Relaxed structures from a DFT study of the reaction Ge2H6(g) → GeH3* + GeH3* (dissociative adsorption) at the two atoms of one dimer (bare Si and bare Si) on otherwise H-covered Si(001)-2×1, with one Sn atom just under the site

They can include metastable forms and reference structures, such as a clean host or a free molecule. Learned potentials proposed many of the starting structures, and made any amorphous part.

A slab (Ge2H52Si111Sn), relaxed in r2SCAN+rVV10 with the first 64 atoms held:
166
Lattice="15.3748 0 0 0 15.3748 0 0 0 27.5" pbc="T T F"
H 1.922 0.789 6
H 5.766 0.789 6
H 9.609 0.789 6
H 13.453 0.789 6
H 1.922 3.055 6
H 5.766 3.055 6
H 9.609 3.055 6
H 13.453 3.055 6
H 1.922 4.633 6
H 5.766 4.633 6
H 9.609 4.633 6
H 13.453 4.633 6
H 1.922 6.899 6
H 5.766 6.899 6
H 9.609 6.899 6
H 13.453 6.899 6
H 1.922 8.476 6
H 5.766 8.476 6
H 9.609 8.476 6
H 13.453 8.476 6
H 1.922 10.742 6
H 5.766 10.742 6
H 9.609 10.742 6
H 13.453 10.742 6
H 1.922 12.32 6
H 5.766 12.32 6
H 9.609 12.32 6
H 13.453 12.32 6
H 1.922 14.586 6
H 5.766 14.586 6
H 9.609 14.586 6
H 13.453 14.586 6
Si 1.922 1.922 6.968
Si 5.766 1.922 6.968
Si 9.609 1.922 6.968
Si 13.453 1.922 6.968
Si 1.922 5.766 6.968
Si 5.766 5.766 6.968
Si 9.609 5.766 6.968
Si 13.453 5.766 6.968
Si 1.922 9.609 6.968
Si 5.766 9.609 6.968
Si 9.609 9.609 6.968
Si 13.453 9.609 6.968
Si 1.922 13.453 6.968
Si 5.766 13.453 6.968
Si 9.609 13.453 6.968
Si 13.453 13.453 6.968
Si 0 1.922 8.327
Si 3.844 1.922 8.327
Si 7.687 1.922 8.327
Si 11.531 1.922 8.327
Si 0 5.766 8.327
Si 3.844 5.766 8.327
Si 7.687 5.766 8.327
Si 11.531 5.766 8.327
Si 0 9.609 8.327
Si 3.844 9.609 8.327
Si 7.687 9.609 8.327
Si 11.531 9.609 8.327
Si 0 13.453 8.327
Si 3.844 13.453 8.327
Si 7.687 13.453 8.327
Si 11.531 13.453 8.327
Si 3.883 0.002 9.687
Si 7.659 0.002 9.687
Si 11.568 0 9.682
Si 15.35 -0.001 9.681
Si 3.864 3.839 9.68
Si 7.653 3.846 9.689
Si 11.561 3.841 9.684
Si 15.333 3.842 9.682
Si 3.865 7.692 9.679
Si 7.655 7.685 9.691
Si 11.561 7.689 9.684
Si 15.334 7.689 9.683
Si 3.883 11.53 9.687
Si 7.66 11.53 9.686
Si 11.57 11.531 9.68
Si 15.349 11.531 9.682
Si 1.928 0 10.959
Si 9.616 0.004 10.959
Si 1.909 3.841 10.956
Si 9.611 3.842 10.964
Si 1.91 7.691 10.957
Si 9.613 7.684 10.968
Si 1.928 11.531 10.959
Si 9.619 11.528 10.956
Si 5.773 0.006 11.135
Si 5.749 3.831 11.117
Si 13.447 3.846 11.13
Si 5.75 7.7 11.117
Si 13.447 7.686 11.13
Si 5.773 11.527 11.133
Si 13.461 11.534 11.118
Si 13.461 15.37 11.116
Si 1.926 1.922 12.276
Si 9.624 1.923 12.283
Si 1.859 5.766 12.265
Si 9.644 5.76 12.275
Si 1.929 9.61 12.277
Si 9.63 9.609 12.28
Si 1.929 13.453 12.275
Si 9.619 13.452 12.267
Si 5.777 1.928 12.55
Si 13.465 1.913 12.515
Si 5.621 5.765 12.473
Si 13.435 5.767 12.541
Si 5.778 9.605 12.545
Si 13.466 9.617 12.519
Si 5.771 13.454 12.529
Si 13.463 13.452 12.521
Si 0.111 1.917 13.765
Si 3.735 1.925 13.776
Si 7.823 1.89 13.788
Si 11.45 1.908 13.763
Si 0.077 5.768 13.783
Si 3.652 5.764 13.75
Si 11.415 5.763 13.787
Si 0.114 9.615 13.766
Si 3.74 9.608 13.775
Si 7.827 9.646 13.775
Si 11.45 9.62 13.768
Si 0.115 13.453 13.766
Si 3.74 13.453 13.771
Si 7.806 13.455 13.757
Si 11.434 13.451 13.758
Sn 7.702 5.768 13.966
Si 0.72 -0.001 14.988
Si 3.128 -0.001 14.991
Si 0.695 3.84 14.991
Si 3.102 3.843 14.989
Si 10.889 3.812 15.019
Si 0.707 7.694 14.99
Si 3.111 7.688 14.985
Si 10.882 7.713 15.021
Si 0.722 11.533 14.989
Si 3.13 11.532 14.992
Si 10.829 11.539 14.988
Si 8.421 11.56 14.981
Si 8.424 15.346 14.985
Si 10.831 15.365 14.985
Si 8.499 3.659 15.172
Si 8.492 7.881 15.169
H 3.661 -0.001 16.385
H 0.157 3.829 16.383
H 11.504 3.81 16.38
H 3.648 3.872 16.378
H 0.187 7.708 16.388
H 3.652 7.659 16.376
H 0.183 11.533 16.382
H 3.665 11.533 16.386
H 7.878 11.547 16.373
H 11.365 11.552 16.382
H 0.182 15.373 16.38
H 7.886 15.352 16.378
H 11.371 15.362 16.377
H 8.034 3.521 16.583
H 13.237 7.052 17.144
Ge 11.819 7.614 17.202
Ge 7.689 8.097 17.391
H 6.263 8.644 17.359
H 11.864 8.99 17.86
H 7.673 6.74 18.091
H 10.978 6.688 18.08
H 8.554 9.052 18.211

A slab (Ge2H52Si111Sn), relaxed in r2SCAN+rVV10 with the first 64 atoms held:
166
Lattice="15.3748 0 0 0 15.3748 0 0 0 27.5" pbc="T T F"
H 1.922 0.789 6
H 5.766 0.789 6
H 9.609 0.789 6
H 13.453 0.789 6
H 1.922 3.055 6
H 5.766 3.055 6
H 9.609 3.055 6
H 13.453 3.055 6
H 1.922 4.633 6
H 5.766 4.633 6
H 9.609 4.633 6
H 13.453 4.633 6
H 1.922 6.899 6
H 5.766 6.899 6
H 9.609 6.899 6
H 13.453 6.899 6
H 1.922 8.476 6
H 5.766 8.476 6
H 9.609 8.476 6
H 13.453 8.476 6
H 1.922 10.742 6
H 5.766 10.742 6
H 9.609 10.742 6
H 13.453 10.742 6
H 1.922 12.32 6
H 5.766 12.32 6
H 9.609 12.32 6
H 13.453 12.32 6
H 1.922 14.586 6
H 5.766 14.586 6
H 9.609 14.586 6
H 13.453 14.586 6
Si 1.922 1.922 6.968
Si 5.766 1.922 6.968
Si 9.609 1.922 6.968
Si 13.453 1.922 6.968
Si 1.922 5.766 6.968
Si 5.766 5.766 6.968
Si 9.609 5.766 6.968
Si 13.453 5.766 6.968
Si 1.922 9.609 6.968
Si 5.766 9.609 6.968
Si 9.609 9.609 6.968
Si 13.453 9.609 6.968
Si 1.922 13.453 6.968
Si 5.766 13.453 6.968
Si 9.609 13.453 6.968
Si 13.453 13.453 6.968
Si 0 1.922 8.327
Si 3.844 1.922 8.327
Si 7.687 1.922 8.327
Si 11.531 1.922 8.327
Si 0 5.766 8.327
Si 3.844 5.766 8.327
Si 7.687 5.766 8.327
Si 11.531 5.766 8.327
Si 0 9.609 8.327
Si 3.844 9.609 8.327
Si 7.687 9.609 8.327
Si 11.531 9.609 8.327
Si 0 13.453 8.327
Si 3.844 13.453 8.327
Si 7.687 13.453 8.327
Si 11.531 13.453 8.327
Si 3.883 0.001 9.684
Si 7.659 0.001 9.685
Si 11.567 0 9.681
Si 15.347 -0.001 9.682
Si 3.872 3.84 9.682
Si 7.658 3.847 9.691
Si 11.565 3.841 9.683
Si 15.335 3.843 9.684
Si 3.867 7.692 9.68
Si 7.651 7.684 9.691
Si 11.556 7.689 9.684
Si 15.334 7.688 9.683
Si 3.886 11.528 9.689
Si 7.654 11.532 9.682
Si 11.567 11.531 9.68
Si 15.348 11.531 9.682
Si 9.612 11.536 10.948
Si 9.616 0.006 10.958
Si 1.914 3.839 10.955
Si 9.619 3.843 10.965
Si 1.91 7.688 10.957
Si 9.609 7.684 10.969
Si 1.927 11.528 10.958
Si 1.928 15.37 10.956
Si 5.771 0.004 11.129
Si 5.758 3.838 11.123
Si 13.448 3.847 11.133
Si 5.748 7.702 11.121
Si 13.445 7.682 11.127
Si 5.776 11.519 11.14
Si 13.458 11.534 11.118
Si 13.458 15.37 11.119
Si 1.931 1.917 12.27
Si 9.622 1.924 12.282
Si 1.867 5.762 12.267
Si 9.623 5.761 12.283
Si 1.927 9.607 12.277
Si 9.575 9.618 12.27
Si 1.928 13.45 12.275
Si 9.613 13.455 12.265
Si 5.781 1.925 12.538
Si 13.463 1.914 12.519
Si 5.653 5.772 12.484
Si 13.439 5.77 12.548
Si 13.461 9.61 12.514
Si 5.77 13.453 12.523
Si 13.458 13.451 12.524
Si 5.799 9.6 12.56
Si 3.671 5.763 13.741
Si 11.422 9.65 13.729
Si 0.115 1.909 13.757
Si 3.743 1.917 13.766
Si 7.818 1.9 13.782
Si 11.445 1.91 13.766
Si 11.418 5.747 13.799
Si 0.084 5.757 13.789
Si 0.109 9.611 13.768
Si 3.746 9.606 13.766
Si 7.829 9.567 13.833
Si 0.113 13.45 13.765
Si 3.741 13.449 13.768
Si 7.8 13.455 13.754
Si 11.426 13.452 13.76
Sn 7.719 5.877 14.015
Si 10.536 7.736 14.744
Si 0.723 3.823 14.983
Si 3.125 3.84 14.976
Si 10.845 3.805 15.023
Si 0.728 7.688 14.979
Si 3.128 7.685 14.978
Si 0.723 11.53 14.987
Si 3.132 11.526 14.988
Si 8.382 11.543 14.967
Si 10.788 11.542 14.978
Si 0.724 15.37 14.986
Si 3.131 15.371 14.987
Si 8.412 15.352 14.979
Si 10.82 15.367 14.986
Si 8.454 3.693 15.152
Si 8.292 7.926 15.511
H 0.185 0 16.379
H 3.664 -0.001 16.382
H 0.211 3.787 16.386
H 11.456 3.807 16.387
H 3.663 3.863 16.369
H 0.223 7.704 16.387
H 3.658 7.66 16.374
H 11.277 7.706 16.359
H 13.326 9.121 16.371
H 0.184 11.528 16.381
H 3.661 11.529 16.384
H 11.348 11.516 16.364
H 7.87 11.561 16.371
H 7.877 15.358 16.373
H 11.36 15.363 16.379
H 8.021 3.518 16.57
H 13.776 5.366 16.658
Ge 12.494 8.218 17.27
Ge 13.491 6.138 17.934
H 11.767 9.025 18.338
H 14.774 6.396 18.707
H 12.486 5.392 18.798

A slab (Ge2H52Si111Sn), relaxed in r2SCAN+rVV10 with the first 64 atoms held:
166
Lattice="15.3748 0 0 0 15.3748 0 0 0 27.5" pbc="T T F"
H 1.922 0.789 6
H 5.766 0.789 6
H 9.609 0.789 6
H 13.453 0.789 6
H 1.922 3.055 6
H 5.766 3.055 6
H 9.609 3.055 6
H 13.453 3.055 6
H 1.922 4.633 6
H 5.766 4.633 6
H 9.609 4.633 6
H 13.453 4.633 6
H 1.922 6.899 6
H 5.766 6.899 6
H 9.609 6.899 6
H 13.453 6.899 6
H 1.922 8.476 6
H 5.766 8.476 6
H 9.609 8.476 6
H 13.453 8.476 6
H 1.922 10.742 6
H 5.766 10.742 6
H 9.609 10.742 6
H 13.453 10.742 6
H 1.922 12.32 6
H 5.766 12.32 6
H 9.609 12.32 6
H 13.453 12.32 6
H 1.922 14.586 6
H 5.766 14.586 6
H 9.609 14.586 6
H 13.453 14.586 6
Si 1.922 1.922 6.968
Si 5.766 1.922 6.968
Si 9.609 1.922 6.968
Si 13.453 1.922 6.968
Si 1.922 5.766 6.968
Si 5.766 5.766 6.968
Si 9.609 5.766 6.968
Si 13.453 5.766 6.968
Si 1.922 9.609 6.968
Si 5.766 9.609 6.968
Si 9.609 9.609 6.968
Si 13.453 9.609 6.968
Si 1.922 13.453 6.968
Si 5.766 13.453 6.968
Si 9.609 13.453 6.968
Si 13.453 13.453 6.968
Si 0 1.922 8.327
Si 3.844 1.922 8.327
Si 7.687 1.922 8.327
Si 11.531 1.922 8.327
Si 0 5.766 8.327
Si 3.844 5.766 8.327
Si 7.687 5.766 8.327
Si 11.531 5.766 8.327
Si 0 9.609 8.327
Si 3.844 9.609 8.327
Si 7.687 9.609 8.327
Si 11.531 9.609 8.327
Si 0 13.453 8.327
Si 3.844 13.453 8.327
Si 7.687 13.453 8.327
Si 11.531 13.453 8.327
Si 3.883 0.002 9.685
Si 7.659 0.001 9.686
Si 11.566 0 9.681
Si 15.348 -0.001 9.682
Si 3.87 3.84 9.682
Si 7.651 3.845 9.687
Si 11.563 3.841 9.682
Si 15.334 3.843 9.683
Si 3.868 7.693 9.681
Si 7.65 7.684 9.691
Si 11.555 7.69 9.684
Si 15.335 7.689 9.682
Si 3.889 11.527 9.69
Si 7.659 11.53 9.685
Si 11.569 11.531 9.681
Si 15.351 11.532 9.682
Si 1.928 0.003 10.957
Si 9.616 0 10.959
Si 1.912 3.843 10.955
Si 9.612 3.833 10.955
Si 1.911 7.693 10.957
Si 9.609 7.682 10.968
Si 1.93 11.531 10.959
Si 9.617 11.528 10.955
Si 5.771 0.007 11.13
Si 5.755 3.838 11.125
Si 13.447 3.846 11.13
Si 5.748 7.7 11.123
Si 13.445 7.686 11.124
Si 5.779 11.518 11.142
Si 13.461 11.536 11.118
Si 13.458 15.37 11.118
Si 1.926 1.924 12.275
Si 9.618 1.92 12.281
Si 9.61 5.75 12.266
Si 1.865 5.768 12.265
Si 1.929 9.612 12.28
Si 9.584 9.608 12.282
Si 1.932 13.456 12.271
Si 9.617 13.45 12.268
Si 5.776 1.928 12.544
Si 13.462 1.914 12.517
Si 5.647 5.771 12.489
Si 13.435 5.772 12.538
Si 13.467 9.613 12.515
Si 5.775 13.455 12.522
Si 13.459 13.452 12.524
Si 5.806 9.598 12.563
Si 3.663 5.766 13.745
Si 11.438 9.643 13.745
Si 0.109 1.919 13.764
Si 3.736 1.927 13.773
Si 7.817 1.897 13.785
Si 11.443 1.907 13.761
Si 11.404 5.737 13.767
Si 0.078 5.768 13.781
Si 0.112 9.621 13.774
Si 3.751 9.609 13.767
Si 7.836 9.561 13.841
Si 11.429 13.448 13.764
Si 0.117 13.459 13.759
Si 3.746 13.457 13.765
Si 7.804 13.45 13.756
Sn 7.719 5.872 14.014
Si 10.546 7.716 14.737
Si 0.722 0.001 14.986
Si 3.13 0.001 14.988
Si 0.699 3.841 14.989
Si 3.106 3.847 14.986
Si 10.849 3.804 15.013
Si 0.723 7.694 14.981
Si 3.124 7.691 14.98
Si 0.738 11.546 14.982
Si 3.144 11.533 14.982
Si 8.386 11.539 14.971
Si 10.794 11.538 14.986
Si 8.414 15.349 14.98
Si 10.821 15.366 14.985
Si 8.459 3.69 15.152
Si 8.307 7.914 15.514
H 11.356 7.851 16.314
H 3.662 0 16.383
H 0.158 3.835 16.382
H 11.477 3.819 16.37
H 3.646 3.872 16.378
H 13.301 6.306 16.356
H 0.214 7.698 16.388
H 3.654 7.664 16.376
H 3.669 11.537 16.38
H 11.349 11.516 16.375
H 0.218 11.569 16.381
H 7.872 11.56 16.373
H 0.183 15.371 16.379
H 7.879 15.354 16.374
H 11.362 15.365 16.378
H 8.028 3.518 16.572
H 13.913 10.019 17.074
Ge 12.449 7.175 17.27
H 11.595 6.321 18.197
Ge 13.524 9.103 18.221
H 14.754 8.658 18.996
H 12.531 9.79 19.146

A slab (Ge2H52Si111Sn), relaxed in r2SCAN+rVV10 with the first 64 atoms held:
166
Lattice="15.3748 0 0 0 15.3748 0 0 0 27.5" pbc="T T F"
H 1.922 0.789 6
H 5.766 0.789 6
H 9.609 0.789 6
H 13.453 0.789 6
H 1.922 3.055 6
H 5.766 3.055 6
H 9.609 3.055 6
H 13.453 3.055 6
H 1.922 4.633 6
H 5.766 4.633 6
H 9.609 4.633 6
H 13.453 4.633 6
H 1.922 6.899 6
H 5.766 6.899 6
H 9.609 6.899 6
H 13.453 6.899 6
H 1.922 8.476 6
H 5.766 8.476 6
H 9.609 8.476 6
H 13.453 8.476 6
H 1.922 10.742 6
H 5.766 10.742 6
H 9.609 10.742 6
H 13.453 10.742 6
H 1.922 12.32 6
H 5.766 12.32 6
H 9.609 12.32 6
H 13.453 12.32 6
H 1.922 14.586 6
H 5.766 14.586 6
H 9.609 14.586 6
H 13.453 14.586 6
Si 1.922 1.922 6.968
Si 5.766 1.922 6.968
Si 9.609 1.922 6.968
Si 13.453 1.922 6.968
Si 1.922 5.766 6.968
Si 5.766 5.766 6.968
Si 9.609 5.766 6.968
Si 13.453 5.766 6.968
Si 1.922 9.609 6.968
Si 5.766 9.609 6.968
Si 9.609 9.609 6.968
Si 13.453 9.609 6.968
Si 1.922 13.453 6.968
Si 5.766 13.453 6.968
Si 9.609 13.453 6.968
Si 13.453 13.453 6.968
Si 0 1.922 8.327
Si 3.844 1.922 8.327
Si 7.687 1.922 8.327
Si 11.531 1.922 8.327
Si 0 5.766 8.327
Si 3.844 5.766 8.327
Si 7.687 5.766 8.327
Si 11.531 5.766 8.327
Si 0 9.609 8.327
Si 3.844 9.609 8.327
Si 7.687 9.609 8.327
Si 11.531 9.609 8.327
Si 0 13.453 8.327
Si 3.844 13.453 8.327
Si 7.687 13.453 8.327
Si 11.531 13.453 8.327
Si 3.882 0.002 9.686
Si 7.656 0.001 9.685
Si 11.566 0 9.681
Si 15.349 -0.001 9.681
Si 3.872 3.84 9.683
Si 7.653 3.846 9.69
Si 11.563 3.841 9.681
Si 15.337 3.843 9.682
Si 3.87 7.693 9.681
Si 7.651 7.684 9.693
Si 11.555 7.69 9.684
Si 15.336 7.689 9.682
Si 3.888 11.528 9.69
Si 7.655 11.53 9.686
Si 11.567 11.531 9.68
Si 15.351 11.532 9.681
Si 1.927 0 10.959
Si 9.613 0.003 10.956
Si 1.914 3.841 10.955
Si 9.614 3.839 10.959
Si 1.913 7.691 10.955
Si 9.61 7.682 10.971
Si 1.93 11.53 10.959
Si 9.615 11.53 10.953
Si 5.77 0.006 11.133
Si 5.755 3.841 11.128
Si 13.449 3.844 11.126
Si 5.749 7.701 11.127
Si 13.445 7.685 11.122
Si 5.777 11.517 11.145
Si 13.46 11.537 11.113
Si 13.459 15.37 11.115
Si 1.926 1.922 12.275
Si 9.618 1.921 12.279
Si 1.868 5.766 12.264
Si 9.62 5.754 12.276
Si 1.93 9.609 12.276
Si 9.582 9.611 12.28
Si 1.929 13.452 12.274
Si 9.613 13.453 12.264
Si 5.777 1.929 12.546
Si 13.465 1.913 12.513
Si 5.647 5.772 12.497
Si 13.441 5.769 12.533
Si 13.469 9.614 12.508
Si 5.77 13.453 12.526
Si 13.461 13.452 12.52
Si 5.8 9.598 12.57
Si 11.44 9.656 13.735
Si 0.11 1.917 13.763
Si 3.735 1.925 13.775
Si 7.819 1.9 13.786
Si 11.445 1.906 13.754
Si 11.421 5.736 13.778
Si 0.08 5.765 13.775
Si 3.66 5.768 13.752
Si 0.111 9.615 13.763
Si 3.742 9.604 13.774
Si 7.835 9.566 13.843
Si 0.114 13.453 13.764
Si 3.74 13.452 13.77
Si 7.803 13.454 13.755
Si 11.429 13.454 13.754
Sn 7.724 5.87 14.018
Si 10.585 7.725 14.745
Si 3.127 -0.001 14.989
Si 0.697 3.839 14.987
Si 3.103 3.845 14.987
Si 10.861 3.799 15.014
Si 0.696 7.691 14.987
Si 3.103 7.688 14.99
Si 0.72 11.533 14.985
Si 3.129 11.529 14.989
Si 8.391 11.545 14.971
Si 10.8 11.548 14.981
Si 0.719 15.373 14.986
Si 8.416 15.351 14.98
Si 10.824 15.368 14.981
Si 8.469 3.69 15.156
Si 8.334 7.915 15.5
H 11.581 7.898 16.204
H 3.658 -0.001 16.385
H 0.155 3.833 16.379
H 11.495 3.793 16.368
H 3.643 3.868 16.379
H 0.149 7.7 16.378
H 3.639 7.662 16.383
H 0.18 11.531 16.378
H 3.657 11.533 16.385
H 11.373 11.535 16.362
H 7.874 11.57 16.374
H 0.18 15.373 16.379
H 7.883 15.355 16.375
H 11.367 15.365 16.373
H 8.038 3.517 16.576
H 10.589 6 17.472
Ge 11.268 7.343 17.691
H 9.675 10.164 17.878
H 12.701 7.128 18.185
Ge 9.973 9.022 18.829
H 8.698 8.382 19.346
H 10.826 9.512 19.996
